Relaxed crystal structures

K3DyF6 (P21/c), relaxed in r2SCAN:
{"group": "P2_1/c", "cell": {"a": 6.291, "b": 6.566, "c": 10.821, "beta": 124.23}, "sites": [["K", "2a", 0, 0, 0], ["K", "4e", 0.2228, 0.0561, 0.7435], ["Dy", "2d", 0.5, 0, 0.5], ["F", "4e", 0.1701, 0.1793, 0.4484], ["F", "4e", 0.2514, 0.7325, 0.4231], ["F", "4e", 0.3969, 0.0629, 0.2753]]}

K3DyF6 (P-31m), relaxed in r2SCAN:
{"group": "P-31m", "cell": {"a": 6.516, "c": 6.773}, "sites": [["Dy", "1a", 0, 0, 0], ["K", "1b", 0, 0, 0.5], ["K", "2c", "1/3", "2/3", 0], ["F", "6k", 0.2729, 0, 0.1825]]}

K3DyF6 (P63/mmc), relaxed in r2SCAN:
{"group": "P6_3/mmc", "cell": {"a": 8.282, "c": 7.258}, "sites": [["Dy", "2d", "1/3", "2/3", 0.75], ["K", "6h", 0.1717, 0.3434, 0.25], ["F", "2a", 0, 0, 0], ["F", "6h", 0.5215, 0.043, 0.25], ["F", "4f", "1/3", "2/3", 0.4553]]}

K3DyF6 (R3m), relaxed in r2SCAN:
{"group": "R3m", "cell": {"a": 8.269, "c": 10.657}, "sites": [["Dy", "3a", 0, 0, 0], ["K", "9b", 0.5024, 0.4976, -0.0352], ["F", "3a", 0, 0, 0.524], ["F", "3a", 0, 0, 0.2002], ["F", "3a", 0, 0, 0.7988], ["F", "9b", 0.1457, 0.8543, 0.0124]]}

K3DyF6 (P-3m1), relaxed in r2SCAN:
{"group": "P-3m1", "cell": {"a": 3.919, "c": 12.87}, "sites": [["Dy", "1a", 0, 0, 0], ["K", "1b", 0, 0, 0.5], ["K", "2d", "1/3", "2/3", 0.272], ["F", "2d", "1/3", "2/3", 0.0385], ["F", "2c", 0, 0, 0.1674], ["F", "2d", "1/3", "2/3", 0.6139]]}

K3DyF6 (P3m1), relaxed in r2SCAN:
{"group": "P3m1", "cell": {"a": 4.011, "c": 14.927}, "sites": [["Dy", "1a", 0, 0, 0], ["F", "1b", "1/3", "2/3", 0.0374], ["F", "1c", "2/3", "1/3", 0.9832], ["F", "1a", 0, 0, 0.1509], ["K", "1b", "1/3", "2/3", 0.2188], ["F", "1b", "1/3", "2/3", 0.3861], ["K", "1c", "2/3", "1/3", 0.4571], ["F", "1c", "2/3", "1/3", 0.6237], ["K", "1a", 0, 0, 0.6951], ["F", "1a", 0, 0, 0.8615]]}

K3DyF6 (Fm-3m), relaxed in r2SCAN:
{"group": "Fm-3m", "cell": {"a": 9.269}, "sites": [["Dy", "4a", 0, 0, 0], ["K", "4b", 0.5, 0.5, 0.5], ["K", "8c", 0.25, 0.25, 0.25], ["F", "24e", 0.2323, 0, 0]]}

K3DyF6 (P-62m), relaxed in r2SCAN:
{"group": "P-62m", "cell": {"a": 6.382, "c": 6.933}, "sites": [["Dy", "1a", 0, 0, 0], ["K", "1b", 0, 0, 0.5], ["K", "2c", "1/3", "2/3", 0], ["F", "6i", 0.268, 0, 0.1916]]}
